Relaxed structures: R3m NiS(11-20) on Fm-3m Cu(111)

5 cells of NiS(11-20) on 15 of Cu(111), with [1-10-4] along [2-31]; the film is strained by −0.1% and −2.9% in the plane and +1.4% along its normal. The learned potential PET-MAD placed the film on the substrate, for up to three pairs of terminations. DFT then relaxed up to 6 Å on each side of the interface, with the rest of the substrate held and the rest of the film rigid, and the same atoms of each slab alone.

The interface (90 Cu, 45 Ni and 45 S atoms), relaxed in r2SCAN+rVV10:
180
Lattice="-1.262 6.5574 0 -12.6197 0 0 0 0 38.4" pbc="T T F"
Cu -11.357 0.724 6.593
Cu -8.833 0.724 6.593
Cu -6.309 0.724 6.593
Cu -3.785 0.724 6.593
Cu -1.261 0.724 6.593
Cu -12.619 2.909 6.593
Cu -10.095 2.909 6.593
Cu -7.571 2.909 6.593
Cu -5.047 2.909 6.593
Cu -2.523 2.909 6.593
Cu -11.357 5.095 6.593
Cu -8.833 5.095 6.593
Cu -6.309 5.095 6.593
Cu -3.785 5.095 6.593
Cu -1.261 5.095 6.593
Cu -12.62 1.452 8.62
Cu -10.096 1.452 8.62
Cu -7.572 1.452 8.62
Cu -5.048 1.452 8.62
Cu -2.524 1.452 8.62
Cu -11.358 3.638 8.62
Cu -8.834 3.638 8.62
Cu -6.31 3.638 8.62
Cu -3.786 3.638 8.62
Cu -1.262 3.638 8.62
Cu -12.62 5.824 8.62
Cu -10.096 5.824 8.62
Cu -7.572 5.824 8.62
Cu -5.048 5.824 8.62
Cu -2.524 5.824 8.62
Cu -12.615 0.002 10.653
Cu -10.091 0.002 10.653
Cu -7.567 0.002 10.653
Cu -5.043 0.002 10.653
Cu -2.519 0.002 10.653
Cu -11.353 2.188 10.653
Cu -8.829 2.188 10.653
Cu -6.305 2.188 10.653
Cu -3.781 2.188 10.653
Cu -1.257 2.188 10.653
Cu -12.615 4.374 10.653
Cu -10.091 4.374 10.653
Cu -7.567 4.374 10.653
Cu -5.043 4.374 10.653
Cu -2.519 4.374 10.653
Cu -11.351 0.725 12.716
Cu -8.83 0.731 12.702
Cu -6.304 0.731 12.705
Cu -3.776 0.736 12.706
Cu -1.255 0.73 12.713
Cu -12.619 2.907 12.696
Cu -10.088 2.912 12.697
Cu -7.564 2.914 12.703
Cu -5.043 2.915 12.706
Cu -2.52 2.912 12.702
Cu -11.357 5.105 12.708
Cu -8.835 5.101 12.704
Cu -6.306 5.096 12.694
Cu -3.774 5.101 12.695
Cu -1.25 5.104 12.715
Cu -11.36 3.621 14.719
Cu -8.831 3.628 14.747
Cu -1.252 3.614 14.749
Cu -7.567 5.797 14.743
Cu -5.042 5.811 14.719
Cu -12.62 1.425 14.777
Cu -10.089 1.441 14.772
Cu -7.571 1.443 14.76
Cu -5.046 1.448 14.762
Cu -2.516 1.455 14.78
Cu -6.319 3.618 14.765
Cu -3.792 3.628 14.752
Cu -12.618 5.832 14.809
Cu -10.115 5.831 14.758
Cu -2.519 5.816 14.762
Cu -2.524 4.324 16.733
Cu -10.093 4.385 16.739
Cu -8.844 6.487 16.734
Cu -6.313 6.551 16.733
Cu -2.533 0.005 16.771
Cu -11.349 2.169 16.75
Cu -8.817 2.212 16.809
Cu -6.279 2.167 16.844
Cu -3.788 2.175 16.846
Cu -5.096 4.325 16.765
Cu -12.586 4.383 16.761
Cu -1.241 2.111 16.859
Cu -7.592 4.301 16.865
Cu -11.39 6.548 16.937
Cu -1.287 6.498 16.925
S -5.173 5.637 18.627
S -12.406 2.973 18.669
S -6.802 0.321 18.774
S -9.689 1.444 18.791
S -2.569 4.16 18.921
Ni -4.692 1.122 19.084
Ni -7.454 2.421 19.069
Ni -10.19 3.611 19.078
Ni -13.076 5.091 19.117
Ni -3.011 6.308 19.122
S -2.699 1.407 20.223
S -11.021 5.311 20.188
S -5.513 2.749 20.286
S -8.276 4.031 20.268
S -12.567 0.115 20.394
Ni -8.423 0.514 20.409
Ni -11.266 1.847 20.437
Ni -1.341 3.138 20.444
Ni -4.194 4.493 20.422
Ni -6.923 5.771 20.417
Ni -4.724 1.135 21.62
Ni -7.494 2.439 21.614
Ni -10.283 3.756 21.615
Ni -3.226 6.388 21.64
Ni -13.021 5.045 21.653
S -6.77 0.317 21.981
S -9.544 1.623 21.978
S -12.319 2.942 22.007
S -2.47 4.258 22.007
S -5.274 5.574 21.988
S -1.86 0.983 23.537
S -4.63 2.294 23.529
S -7.41 3.6 23.53
S -10.18 4.919 23.524
S -12.957 6.222 23.545
Ni -9.648 0.489 23.893
Ni -12.424 1.8 23.893
Ni -2.581 3.112 23.893
Ni -5.357 4.423 23.893
Ni -8.133 5.735 23.893
S -7.707 0.8 25.16
Ni -3.528 1.206 25.158
S -10.483 2.111 25.16
Ni -6.304 2.518 25.158
S -13.26 3.423 25.16
Ni -9.081 3.829 25.158
S -3.416 4.734 25.16
Ni -11.857 5.141 25.158
S -6.193 6.046 25.16
Ni -2.014 6.452 25.158
Ni -9.648 0.487 26.427
Ni -12.424 1.799 26.427
Ni -2.581 3.11 26.427
Ni -5.357 4.422 26.427
Ni -8.133 5.733 26.427
S -1.855 0.977 26.78
S -4.632 2.289 26.78
S -7.408 3.6 26.78
S -10.184 4.912 26.78
S -12.961 6.223 26.78
S -6.752 0.272 28.368
S -9.529 1.584 28.368
S -12.305 2.895 28.368
S -2.462 4.207 28.368
S -5.238 5.518 28.368
Ni -4.76 1.091 28.586
Ni -7.537 2.402 28.586
Ni -10.313 3.714 28.586
Ni -13.089 5.025 28.586
Ni -3.246 6.337 28.586
Ni -8.271 0.538 29.939
Ni -11.047 1.849 29.939
Ni -1.204 3.161 29.939
Ni -3.98 4.472 29.939
Ni -6.756 5.784 29.939
S -2.109 1.252 30.231
S -4.885 2.563 30.231
S -7.662 3.875 30.231
S -10.438 5.186 30.231
S -13.214 6.498 30.231
Ni -4.007 0.84 31.13
Ni -6.784 2.151 31.13
Ni -9.56 3.463 31.13
Ni -12.336 4.774 31.13
Ni -2.493 6.086 31.13
S -5.991 0.264 31.846
S -8.768 1.576 31.846
S -11.544 2.887 31.846
S -1.7 4.199 31.846
S -4.477 5.51 31.846

The strained slab of R3m NiS(11-20) alone (45 Ni and 45 S atoms), relaxed in r2SCAN+rVV10:
90
Lattice="-1.262 6.5574 0 -12.6197 0 0 0 0 26.88" pbc="T T F"
S -6.311 0.266 6.848
S -9.084 1.579 6.845
S -11.863 2.89 6.847
S -2.019 4.201 6.847
S -4.794 5.514 6.846
Ni -4.282 0.906 7.446
Ni -7.056 2.218 7.444
Ni -9.834 3.529 7.446
Ni -12.61 4.841 7.445
Ni -2.765 6.152 7.445
S -2.374 1.296 8.43
S -5.151 2.607 8.433
S -7.927 3.918 8.431
S -10.704 5.23 8.431
S -13.48 6.541 8.432
Ni -8.315 0.505 8.68
Ni -11.093 1.817 8.682
Ni -1.248 3.128 8.681
Ni -4.026 4.44 8.681
Ni -6.802 5.751 8.682
Ni -4.7 1.055 9.975
Ni -7.476 2.368 9.973
Ni -10.253 3.679 9.974
Ni -13.029 4.99 9.974
Ni -3.187 6.303 9.973
S -6.759 0.269 10.239
S -9.535 1.581 10.238
S -12.311 2.892 10.239
S -2.468 4.204 10.239
S -5.244 5.515 10.239
S -1.863 0.953 11.82
S -4.639 2.264 11.821
S -7.415 3.576 11.82
S -10.192 4.887 11.821
S -12.968 6.199 11.821
Ni -9.658 0.465 12.172
Ni -12.435 1.776 12.172
Ni -2.591 3.088 12.172
Ni -5.368 4.399 12.172
Ni -8.144 5.71 12.172
S -7.718 0.775 13.439
Ni -3.539 1.182 13.438
S -10.494 2.087 13.439
Ni -6.315 2.493 13.438
S -13.27 3.398 13.439
Ni -9.091 3.805 13.438
S -3.427 4.71 13.439
Ni -11.868 5.116 13.438
S -6.203 6.021 13.439
Ni -2.024 6.428 13.438
Ni -9.658 0.463 14.706
Ni -12.435 1.775 14.706
Ni -2.591 3.086 14.706
Ni -5.368 4.398 14.706
Ni -8.144 5.709 14.706
S -1.866 0.953 15.059
S -4.642 2.264 15.059
S -7.419 3.576 15.059
S -10.195 4.888 15.059
S -12.971 6.199 15.059
S -6.763 0.248 16.647
S -9.539 1.56 16.647
S -12.316 2.871 16.647
S -2.472 4.183 16.647
S -5.249 5.494 16.647
Ni -4.771 1.067 16.865
Ni -7.547 2.378 16.865
Ni -10.324 3.689 16.865
Ni -13.1 5.001 16.865
Ni -3.256 6.312 16.865
Ni -8.281 0.514 18.218
Ni -11.058 1.825 18.218
Ni -1.214 3.137 18.218
Ni -3.991 4.448 18.218
Ni -6.767 5.76 18.218
S -2.119 1.228 18.51
S -4.896 2.539 18.51
S -7.672 3.851 18.51
S -10.448 5.162 18.51
S -13.225 6.474 18.51
Ni -4.018 0.816 19.409
Ni -6.794 2.127 19.409
Ni -9.57 3.439 19.409
Ni -12.347 4.75 19.409
Ni -2.503 6.062 19.409
S -6.002 0.24 20.125
S -8.778 1.551 20.125
S -11.554 2.863 20.125
S -1.711 4.174 20.125
S -4.487 5.486 20.125

The interface (90 Cu, 45 Ni and 45 S atoms), relaxed in r2SCAN+rVV10:
180
Lattice="-1.262 6.5574 0 -12.6197 0 0 0 0 38.4" pbc="T T F"
Cu -11.357 0.724 6.547
Cu -8.833 0.724 6.547
Cu -6.309 0.724 6.547
Cu -3.785 0.724 6.547
Cu -1.261 0.724 6.547
Cu -12.619 2.909 6.547
Cu -10.095 2.909 6.547
Cu -7.571 2.909 6.547
Cu -5.047 2.909 6.547
Cu -2.523 2.909 6.547
Cu -11.357 5.095 6.547
Cu -8.833 5.095 6.547
Cu -6.309 5.095 6.547
Cu -3.785 5.095 6.547
Cu -1.261 5.095 6.547
Cu -12.62 1.452 8.574
Cu -10.096 1.452 8.574
Cu -7.572 1.452 8.574
Cu -5.048 1.452 8.574
Cu -2.524 1.452 8.574
Cu -11.358 3.638 8.574
Cu -8.834 3.638 8.574
Cu -6.31 3.638 8.574
Cu -3.786 3.638 8.574
Cu -1.262 3.638 8.574
Cu -12.62 5.824 8.574
Cu -10.096 5.824 8.574
Cu -7.572 5.824 8.574
Cu -5.048 5.824 8.574
Cu -2.524 5.824 8.574
Cu -12.615 0.002 10.607
Cu -10.091 0.002 10.607
Cu -7.567 0.002 10.607
Cu -5.043 0.002 10.607
Cu -2.519 0.002 10.607
Cu -11.353 2.188 10.607
Cu -8.829 2.188 10.607
Cu -6.305 2.188 10.607
Cu -3.781 2.188 10.607
Cu -1.257 2.188 10.607
Cu -12.615 4.374 10.607
Cu -10.091 4.374 10.607
Cu -7.567 4.374 10.607
Cu -5.043 4.374 10.607
Cu -2.519 4.374 10.607
Cu -8.827 0.733 12.648
Cu -7.578 2.92 12.644
Cu -5.044 2.917 12.647
Cu -2.511 2.914 12.639
Cu -11.352 0.723 12.66
Cu -6.296 0.736 12.664
Cu -3.784 0.735 12.668
Cu -1.26 0.733 12.664
Cu -12.608 2.921 12.662
Cu -10.097 2.922 12.672
Cu -11.366 5.097 12.671
Cu -8.835 5.106 12.653
Cu -6.301 5.108 12.657
Cu -3.771 5.114 12.662
Cu -1.259 5.111 12.665
Cu -12.604 1.444 14.7
Cu -10.089 1.44 14.696
Cu -7.565 1.463 14.683
Cu -5.048 1.467 14.747
Cu -2.539 1.456 14.724
Cu -6.327 3.617 14.679
Cu -3.762 3.624 14.66
Cu -8.847 3.66 14.719
Cu -1.259 3.657 14.683
Cu -10.122 5.82 14.694
Cu -7.569 5.819 14.702
Cu -5.031 5.836 14.712
Cu -11.367 3.654 14.764
Cu -12.644 5.813 14.765
Cu -2.52 5.861 14.751
Cu -1.226 2.25 16.642
Cu -5.024 4.314 16.599
Cu -7.614 0.039 16.66
Cu -11.274 2.199 16.723
Cu -8.81 2.21 16.708
Cu -7.556 4.342 16.747
Cu -2.521 4.414 16.71
Cu -11.396 6.52 16.747
Cu -6.328 2.113 16.841
Cu -3.801 2.174 16.809
Cu -10.117 4.351 16.821
Cu -6.281 6.543 16.755
Cu -12.653 4.324 16.907
Cu -3.803 6.547 16.864
Cu -13.876 6.557 16.885
S -1.664 1.25 18.62
Ni -5.196 5.316 18.715
S -9.727 5.512 18.73
S -11.224 0.557 18.773
Ni -9.126 0.994 18.801
Ni -12.484 2.416 18.829
S -4.189 3.291 18.779
Ni -7.733 6.303 18.76
Ni -2.064 3.418 18.898
S -6.993 4.286 18.9
S -6.372 1.177 20.399
S -9.16 2.459 20.404
S -11.978 3.776 20.37
S -2.059 5.058 20.388
S -4.92 6.442 20.494
Ni -1.526 0.608 20.783
Ni -4.302 2.003 20.782
Ni -7.087 3.265 20.828
Ni -9.871 4.546 20.757
Ni -12.622 5.897 20.753
S -12.18 0.957 22.004
S -2.332 2.277 22.009
Ni -10.815 2.69 22.032
S -5.131 3.599 22.048
S -7.908 4.912 22.049
S -10.679 6.198 22.001
Ni -5.264 0.098 22.075
Ni -8.037 1.381 22.065
Ni -0.947 4.017 22.053
Ni -3.747 5.317 22.071
Ni -1.51 0.66 23.299
Ni -4.288 1.984 23.314
Ni -7.078 3.291 23.321
Ni -9.857 4.593 23.295
Ni -12.616 5.913 23.3
S -6.353 1.171 23.673
S -9.127 2.471 23.664
S -11.899 3.78 23.651
S -2.052 5.092 23.658
S -4.824 6.42 23.679
S -11.262 0.502 25.215
S -1.419 1.813 25.215
S -4.195 3.125 25.215
S -6.971 4.436 25.215
S -9.748 5.748 25.215
Ni -6.435 0.013 25.57
Ni -9.211 1.325 25.57
Ni -11.988 2.636 25.57
Ni -2.144 3.948 25.57
Ni -4.921 5.259 25.57
S -4.494 0.324 26.837
Ni -0.315 0.731 26.836
S -7.271 1.636 26.837
Ni -3.091 2.042 26.836
S -10.047 2.947 26.837
Ni -5.868 3.354 26.836
S -12.823 4.259 26.837
Ni -8.644 4.665 26.836
S -2.98 5.57 26.837
Ni -11.421 5.977 26.836
Ni -6.417 0.003 28.085
Ni -9.193 1.315 28.085
Ni -11.969 2.626 28.085
Ni -2.126 3.938 28.085
Ni -4.902 5.249 28.085
S -11.335 0.503 28.438
S -1.491 1.814 28.438
S -4.268 3.126 28.438
S -7.044 4.437 28.438
S -9.82 5.749 28.438
S -6.06 0.866 30.105
S -8.837 2.178 30.105
S -11.613 3.489 30.105
S -1.77 4.801 30.105
S -4.546 6.112 30.105
Ni -1.954 1.161 30.47
Ni -4.73 2.473 30.47
Ni -7.506 3.784 30.47
Ni -10.282 5.096 30.47
Ni -13.059 6.407 30.47
Ni -7.93 0.558 31.125
Ni -10.706 1.869 31.125
Ni -0.863 3.181 31.125
Ni -3.639 4.492 31.125
Ni -6.415 5.804 31.125
S -12.741 1.232 31.901
S -2.898 2.544 31.901
S -5.674 3.855 31.901
S -8.45 5.167 31.901
S -11.227 6.478 31.901

The strained slab of R3m NiS(11-20) alone (45 Ni and 45 S atoms), relaxed in r2SCAN+rVV10:
90
Lattice="-1.262 6.5574 0 -12.6197 0 0 0 0 26.88" pbc="T T F"
S -10.691 0.102 6.854
S -0.848 1.413 6.854
S -3.624 2.724 6.854
S -6.4 4.036 6.854
S -9.177 5.348 6.854
Ni -8.754 0.524 7.738
Ni -11.53 1.836 7.738
Ni -1.687 3.147 7.737
Ni -4.463 4.459 7.737
Ni -7.239 5.77 7.737
S -6.684 1.171 8.495
S -9.46 2.482 8.495
S -12.237 3.794 8.495
S -2.393 5.105 8.495
S -5.17 6.417 8.495
Ni -1.311 0.696 8.92
Ni -4.087 2.008 8.92
Ni -6.864 3.319 8.921
Ni -9.64 4.631 8.92
Ni -12.417 5.942 8.92
S -12.074 0.954 10.133
S -2.23 2.265 10.133
S -5.007 3.577 10.133
S -7.783 4.888 10.133
S -10.559 6.2 10.132
Ni -5.307 0.139 10.215
Ni -8.084 1.45 10.215
Ni -10.86 2.762 10.215
Ni -1.016 4.073 10.215
Ni -3.793 5.385 10.215
Ni -1.494 0.689 11.431
Ni -4.271 2.001 11.431
Ni -7.047 3.312 11.431
Ni -9.823 4.624 11.431
Ni -12.6 5.935 11.431
S -6.358 1.189 11.785
S -9.135 2.501 11.785
S -11.911 3.812 11.785
S -2.068 5.124 11.785
S -4.844 6.435 11.785
S -11.267 0.517 13.333
S -1.424 1.828 13.333
S -4.2 3.14 13.333
S -6.976 4.451 13.333
S -9.753 5.763 13.333
Ni -6.44 0.028 13.687
Ni -9.216 1.34 13.687
Ni -11.993 2.651 13.687
Ni -2.15 3.963 13.687
Ni -4.926 5.274 13.687
S -4.499 0.339 14.954
Ni -0.32 0.746 14.953
S -7.276 1.651 14.954
Ni -3.097 2.057 14.953
S -10.052 2.962 14.954
Ni -5.873 3.369 14.953
S -12.828 4.274 14.954
Ni -8.649 4.68 14.953
S -2.985 5.585 14.954
Ni -11.426 5.992 14.953
Ni -6.422 0.018 16.202
Ni -9.198 1.33 16.202
Ni -11.974 2.641 16.202
Ni -2.131 3.953 16.202
Ni -4.907 5.264 16.202
S -11.34 0.518 16.555
S -1.496 1.829 16.555
S -4.273 3.141 16.555
S -7.049 4.452 16.555
S -9.825 5.764 16.555
S -6.066 0.881 18.222
S -8.842 2.193 18.222
S -11.618 3.504 18.222
S -1.775 4.816 18.222
S -4.551 6.127 18.222
Ni -1.959 1.176 18.587
Ni -4.735 2.487 18.587
Ni -7.511 3.799 18.587
Ni -10.288 5.11 18.587
Ni -13.064 6.422 18.587
Ni -7.935 0.573 19.242
Ni -10.711 1.884 19.242
Ni -0.868 3.196 19.242
Ni -3.644 4.507 19.242
Ni -6.42 5.819 19.242
S -12.746 1.247 20.018
S -2.903 2.559 20.018
S -5.679 3.87 20.018
S -8.456 5.182 20.018
S -11.232 6.493 20.018

The interface (90 Cu, 45 Ni and 45 S atoms), relaxed in r2SCAN+rVV10:
180
Lattice="-1.262 6.5574 0 -12.6197 0 0 0 0 38.4" pbc="T T F"
Cu -11.357 0.724 6.699
Cu -8.833 0.724 6.699
Cu -6.309 0.724 6.699
Cu -3.785 0.724 6.699
Cu -1.261 0.724 6.699
Cu -12.619 2.909 6.699
Cu -10.095 2.909 6.699
Cu -7.571 2.909 6.699
Cu -5.047 2.909 6.699
Cu -2.523 2.909 6.699
Cu -11.357 5.095 6.699
Cu -8.833 5.095 6.699
Cu -6.309 5.095 6.699
Cu -3.785 5.095 6.699
Cu -1.261 5.095 6.699
Cu -12.62 1.452 8.726
Cu -10.096 1.452 8.726
Cu -7.572 1.452 8.726
Cu -5.048 1.452 8.726
Cu -2.524 1.452 8.726
Cu -11.358 3.638 8.726
Cu -8.834 3.638 8.726
Cu -6.31 3.638 8.726
Cu -3.786 3.638 8.726
Cu -1.262 3.638 8.726
Cu -12.62 5.824 8.726
Cu -10.096 5.824 8.726
Cu -7.572 5.824 8.726
Cu -5.048 5.824 8.726
Cu -2.524 5.824 8.726
Cu -12.615 0.002 10.759
Cu -10.091 0.002 10.759
Cu -7.567 0.002 10.759
Cu -5.043 0.002 10.759
Cu -2.519 0.002 10.759
Cu -11.353 2.188 10.759
Cu -8.829 2.188 10.759
Cu -6.305 2.188 10.759
Cu -3.781 2.188 10.759
Cu -1.257 2.188 10.759
Cu -12.615 4.374 10.759
Cu -10.091 4.374 10.759
Cu -7.567 4.374 10.759
Cu -5.043 4.374 10.759
Cu -2.519 4.374 10.759
Cu -11.341 0.725 12.799
Cu -8.82 0.728 12.824
Cu -6.301 0.73 12.826
Cu -3.78 0.725 12.801
Cu -1.254 0.726 12.798
Cu -12.616 2.926 12.808
Cu -10.095 2.906 12.807
Cu -7.573 2.909 12.799
Cu -5.029 2.909 12.81
Cu -2.514 2.921 12.823
Cu -11.343 5.105 12.805
Cu -8.821 5.099 12.824
Cu -6.301 5.1 12.803
Cu -3.779 5.095 12.821
Cu -1.262 5.104 12.812
Cu -12.603 1.449 14.806
Cu -2.519 1.441 14.84
Cu -6.309 3.604 14.807
Cu -12.614 5.811 14.848
Cu -10.079 1.432 14.875
Cu -7.57 1.445 14.895
Cu -5.01 1.435 14.887
Cu -11.353 3.648 14.858
Cu -8.861 3.601 14.86
Cu -3.767 3.636 14.904
Cu -1.269 3.662 14.886
Cu -10.081 5.815 14.884
Cu -7.549 5.822 14.876
Cu -5.056 5.82 14.853
Cu -2.539 5.815 14.885
Cu -12.617 0.028 16.833
Cu -1.195 2.171 16.81
Cu -7.568 4.3 16.797
Cu -5.093 4.375 16.847
Cu -10.129 0.009 16.924
Cu -6.263 2.145 16.851
Cu -11.338 2.183 16.853
Cu -12.639 4.315 16.92
Cu -10.087 4.368 16.945
Cu -8.784 6.507 16.949
Cu -3.822 6.533 16.884
Cu -8.834 2.091 17.031
Cu -3.708 2.258 16.968
Cu -6.316 6.513 17.023
Cu -2.529 4.391 17.14
S -8.731 3.502 18.841
S -11.511 4.842 18.835
S -3.235 0.868 18.855
S -1.739 6.018 18.931
Ni -11.608 1.082 19.002
S -5.959 2.192 19.022
Ni -1.998 2.622 19.016
Ni -7.455 5.259 18.986
Ni -10.128 6.523 19.029
Ni -4.456 3.766 19.081
Ni -10.723 3.16 20.033
Ni -5.101 0.524 20.087
Ni -7.912 1.912 20.111
Ni -13.41 4.446 20.082
Ni -3.652 5.822 20.106
S -12.77 2.318 20.336
S -5.686 4.973 20.387
S -9.942 1.124 20.484
S -8.436 6.386 20.501
S -2.841 3.785 20.596
S -2.287 0.439 22.028
S -5.047 1.735 22.035
S -7.84 3.077 22.029
S -10.619 4.361 21.996
S -13.369 5.678 22.015
Ni -12.844 1.254 22.358
Ni -2.994 2.565 22.424
Ni -5.774 3.877 22.376
Ni -8.564 5.196 22.389
Ni -11.321 6.504 22.391
S -8.134 0.255 23.649
S -10.91 1.564 23.634
Ni -6.729 1.977 23.648
S -1.049 2.868 23.63
Ni -9.513 3.29 23.64
Ni -12.281 4.596 23.647
S -6.612 5.493 23.629
Ni -2.431 5.911 23.648
Ni -3.954 0.657 23.66
S -3.846 4.193 23.657
Ni -12.853 1.252 24.907
Ni -3.01 2.564 24.907
Ni -5.786 3.876 24.907
Ni -8.563 5.187 24.907
Ni -11.339 6.498 24.907
S -2.285 0.431 25.261
S -5.061 1.742 25.261
S -7.837 3.054 25.261
S -10.614 4.365 25.261
S -13.39 5.677 25.261
S -9.982 1.087 26.82
S -12.759 2.398 26.82
S -2.915 3.71 26.82
S -5.692 5.021 26.82
S -8.468 6.333 26.82
Ni -5.126 0.575 27.177
Ni -7.902 1.886 27.177
Ni -10.679 3.198 27.177
Ni -13.455 4.509 27.177
Ni -3.612 5.821 27.177
Ni -8.946 0.05 28.444
S -3.145 0.874 28.411
Ni -11.722 1.362 28.444
S -5.921 2.185 28.411
Ni -1.879 2.673 28.444
S -8.697 3.497 28.411
Ni -4.655 3.985 28.444
S -11.474 4.808 28.411
Ni -7.431 5.296 28.444
S -1.631 6.12 28.411
Ni -4.992 0.637 29.715
Ni -7.768 1.948 29.715
Ni -10.544 3.26 29.715
Ni -13.321 4.571 29.715
Ni -3.478 5.883 29.715
S -10.231 1.122 30.121
S -13.007 2.433 30.121
S -3.164 3.745 30.121
S -5.94 5.056 30.121
S -8.717 6.367 30.121
Ni -12.241 0.592 31.058
Ni -2.397 1.903 31.058
Ni -5.174 3.215 31.058
Ni -7.95 4.526 31.058
Ni -10.726 5.838 31.058
S -1.6 0.07 31.731
S -4.376 1.381 31.731
S -7.152 2.692 31.731
S -9.929 4.004 31.731
S -12.705 5.315 31.731

The strained slab of R3m NiS(11-20) alone (45 Ni and 45 S atoms), relaxed in r2SCAN+rVV10:
90
Lattice="-1.262 6.5574 0 -12.6197 0 0 0 0 26.88" pbc="T T F"
S -3.66 1.323 6.831
S -12.005 5.284 6.818
S -6.473 2.606 6.926
S -9.394 3.57 7.15
S -2.343 6.182 7.147
Ni -11.635 0.565 7.66
Ni -1.588 1.729 7.712
Ni -4.456 3.199 7.66
Ni -9.957 5.719 7.683
Ni -7.416 4.467 7.754
Ni -5.462 1.141 8.294
Ni -8.152 2.166 8.326
Ni -1.024 4.895 8.313
Ni -11.287 3.861 8.361
Ni -4.237 6.469 8.373
S -9.715 0.74 8.711
S -2.542 3.381 8.703
S -5.451 4.765 8.716
S -12.419 2.154 8.802
S -8.158 6.178 8.785
S -2.371 0.42 10.401
S -5.084 1.789 10.377
S -7.883 3.033 10.378
S -10.675 4.384 10.4
S -13.425 5.685 10.382
Ni -2.941 2.543 10.745
Ni -5.747 3.866 10.745
Ni -8.509 5.167 10.739
Ni -12.811 1.231 10.76
Ni -11.286 6.472 10.762
S -8.093 0.232 11.995
Ni -3.96 0.663 11.992
S -10.866 1.545 11.987
Ni -6.728 1.97 11.985
S -1.03 2.856 12
Ni -9.508 3.278 11.976
S -3.8 4.167 11.979
Ni -12.29 4.59 11.999
S -6.577 5.485 11.99
Ni -2.445 5.899 11.978
Ni -12.828 1.244 13.26
Ni -2.985 2.555 13.26
Ni -5.761 3.867 13.26
Ni -8.537 5.178 13.26
Ni -11.314 6.49 13.26
S -2.259 0.422 13.614
S -5.036 1.734 13.614
S -7.812 3.045 13.614
S -10.588 4.357 13.614
S -13.365 5.668 13.614
S -9.957 1.078 15.173
S -12.733 2.39 15.173
S -2.89 3.701 15.173
S -5.666 5.013 15.173
S -8.443 6.324 15.173
Ni -5.101 0.566 15.53
Ni -7.877 1.878 15.53
Ni -10.653 3.189 15.53
Ni -13.43 4.501 15.53
Ni -3.587 5.812 15.53
Ni -8.92 0.042 16.797
S -3.12 0.865 16.764
Ni -11.697 1.353 16.797
S -5.896 2.177 16.764
Ni -1.853 2.665 16.797
S -8.672 3.488 16.764
Ni -4.63 3.976 16.797
S -11.449 4.8 16.764
Ni -7.406 5.288 16.797
S -1.605 6.111 16.764
Ni -4.966 0.628 18.068
Ni -7.743 1.94 18.068
Ni -10.519 3.251 18.068
Ni -13.296 4.562 18.068
Ni -3.452 5.874 18.068
S -10.206 1.113 18.474
S -12.982 2.425 18.474
S -3.139 3.736 18.474
S -5.915 5.047 18.474
S -8.691 6.359 18.474
Ni -12.215 0.583 19.41
Ni -2.372 1.895 19.41
Ni -5.148 3.206 19.41
Ni -7.925 4.518 19.41
Ni -10.701 5.829 19.41
S -1.574 0.061 20.084
S -4.351 1.372 20.084
S -7.127 2.684 20.084
S -9.903 3.995 20.084
S -12.68 5.307 20.084
